Relaxed surfaces of Sr5O4 (R-3m)

Miller indices refer to the conventional cell with roughly a = 3.7 Å, c = 46.6 Å. A slab's termination, or an adsorbate's site, needn't be the most stable one. Unless it was free, the lattice is the bulk crystal's, which may come from another functional.

A (0001) slab (4 O and 5 Sr atoms), relaxed in r2SCAN+rVV10:
9
Lattice="3.6847 0 0 -1.8423 3.191 0 0 0 27.1236" pbc="T T F"
Sr 0 0 7.656
O 0 2.127 9.128
Sr 1.842 1.064 10.632
O 0 0 12.088
Sr 0 2.127 13.562
O 1.842 1.064 15.036
Sr 0 0 16.491
O 0 2.127 17.996
Sr 1.842 1.064 19.467

A (0001) slab with Sr3O2 beyond the crystal's formula (6 O and 8 Sr atoms), relaxed in r2SCAN+rVV10:
14
Lattice="3.6847 0 0 -1.8423 3.191 0 0 0 36.5704" pbc="T T F"
Sr 0 0 7.642
O 0 2.127 9.151
Sr 1.842 1.064 10.607
O 0 0 12.116
Sr 0 2.127 13.528
O 1.842 1.064 15.076
Sr 0 0 16.476
Sr 1.842 1.064 20.095
O 0 0 21.494
Sr 0 2.127 23.042
O 1.842 1.064 24.455
Sr 0 0 25.964
O 0 2.127 27.419
Sr 1.842 1.064 28.928

A (0001) slab with Sr3O2 beyond the crystal's formula (14 O and 18 Sr atoms), relaxed in r2SCAN+rVV10:
32
Lattice="3.6847 0 0 0 6.382 0 0 0 42.4565" pbc="T T F"
Sr 0 5.967 7.638
O 1.842 5.48 9.192
Sr 0 4.269 10.557
Sr 1.842 1.019 10.666
O 1.842 3.197 12.069
O 0 6.346 12.104
Sr 0 2.125 13.551
Sr 1.842 5.29 13.558
O 1.842 1.055 15.035
O 0 4.231 15.051
Sr 1.842 3.174 16.486
Sr 0 6.369 16.476
O 0 2.109 18.007
O 1.842 5.306 18
Sr 1.842 1.049 19.429
Sr 0 4.242 19.426
Sr 0 2.14 23.031
Sr 1.842 5.333 23.028
O 0 4.273 24.45
O 1.842 1.076 24.456
Sr 0 0.013 25.98
Sr 1.842 3.208 25.971
O 0 2.151 27.405
O 1.842 5.327 27.422
Sr 1.842 1.092 28.899
Sr 0 4.257 28.906
O 0 0.036 30.352
O 1.842 3.185 30.387
Sr 1.842 5.363 31.79
Sr 0 2.113 31.899
O 1.842 0.903 33.265
Sr 0 0.416 34.818

A (0001) slab with Sr beyond the crystal's formula (12 O and 16 Sr atoms), relaxed in r2SCAN+rVV10:
28
Lattice="3.6847 0 0 0 6.382 0 0 0 40.2283" pbc="T T F"
Sr 0 0.558 7.701
O 1.842 5.753 8.937
O 0 1.977 9.519
Sr 0 4.283 9.814
Sr 1.842 1.101 10.733
Sr 1.842 5.296 14.169
Sr 0 2.128 14.293
O 0 4.266 15.649
O 1.842 1.055 15.705
Sr 1.842 3.198 17.198
Sr 0 6.373 17.18
O 0 2.137 18.629
O 1.842 5.309 18.645
Sr 1.842 1.063 20.104
Sr 0 4.256 20.124
O 0 0.009 21.584
O 1.842 3.181 21.6
Sr 0 2.12 23.03
Sr 1.842 5.328 23.048
O 0 4.264 24.523
O 1.842 1.052 24.58
Sr 1.842 3.19 25.936
Sr 0 0.022 26.06
Sr 0 4.217 29.495
Sr 1.842 1.035 30.414
O 1.842 3.341 30.709
O 0 5.947 31.292
Sr 1.842 4.76 32.527
